Relaxed structures: F-43m GaN(110) on F-43m BP(110)

1 cell of GaN(110) on 1 of BP(110), with [1-10] along [1-10]; the film is strained by +0.7% and +0.7% in the plane and −0.2% along its normal. The learned potential PET-MAD placed the film on the substrate, for up to three pairs of terminations. DFT then relaxed up to 6 Å on each side of the interface, with the rest of the substrate held and the rest of the film rigid, and the same atoms of each slab alone.

The interface (14 B, 12 Ga, 12 N and 14 P atoms), relaxed in r2SCAN+rVV10:
52
Lattice="3.201 0 0 0 4.527 0 0 0 53.76" pbc="T T F"
P 0.001 1.087 6.917
B 1.602 2.029 7.388
B 0 0.004 8.635
P 1.601 3.427 8.658
P 0.001 1.128 10.256
B 1.602 2.262 10.269
B 0 0 11.862
P 1.601 3.395 11.862
P 0 1.132 13.463
B 1.601 2.264 13.463
B 0 0 15.063
P 1.601 3.395 15.063
P 0 1.132 16.664
B 1.601 2.264 16.664
B 0 0 18.264
P 1.601 3.395 18.264
P 0 1.132 19.865
B 1.601 2.264 19.865
B 0 0 21.465
P 1.601 3.395 21.465
P 3.2 1.133 23.076
B 1.6 2.265 23.058
P 1.599 3.394 24.649
B 3.2 4.524 24.69
B 1.6 2.266 26.228
P 3.2 1.136 26.311
P 1.599 3.399 27.798
B 3.199 0.006 28.005
N 3.199 0.73 29.406
Ga 1.599 1.867 29.502
Ga 3.199 4.104 31.019
N 1.598 2.987 31.085
N 3.199 0.718 32.608
Ga 1.598 1.841 32.644
N 1.598 2.985 34.214
Ga 3.199 4.107 34.201
N 3.198 0.717 35.785
Ga 1.598 1.843 35.786
N 1.598 2.981 37.371
Ga 3.199 4.106 37.372
N 3.198 0.717 38.958
Ga 1.598 1.843 38.958
N 1.598 2.981 40.544
Ga 3.199 4.106 40.544
N 3.198 0.717 42.13
Ga 1.598 1.843 42.131
N 1.598 2.971 43.717
Ga 3.2 4.099 43.691
N 3.199 0.728 45.3
Ga 1.599 1.828 45.34
Ga 0.001 3.887 46.655
N 1.601 3.002 46.88

The strained slab of F-43m GaN(110) alone (12 Ga and 12 N atoms), relaxed in r2SCAN+rVV10:
24
Lattice="3.201 0 0 0 4.527 0 0 0 30.72" pbc="T T F"
N 3.198 0.745 6.645
Ga 1.597 1.634 6.866
N 1.597 3.004 8.226
Ga 3.198 4.103 8.189
N 3.197 0.722 9.814
Ga 1.597 1.847 9.833
N 1.596 2.994 11.4
Ga 3.197 4.118 11.393
N 3.196 0.727 12.978
Ga 1.597 1.852 12.978
N 1.596 2.99 14.564
Ga 3.197 4.116 14.564
N 3.196 0.727 16.15
Ga 1.597 1.852 16.151
N 1.596 2.99 17.736
Ga 3.197 4.116 17.737
N 3.196 0.727 19.323
Ga 1.597 1.852 19.323
N 1.596 2.981 20.909
Ga 3.198 4.108 20.884
N 3.197 0.738 22.492
Ga 1.597 1.838 22.533
Ga 3.2 3.897 23.848
N 1.599 3.011 24.072
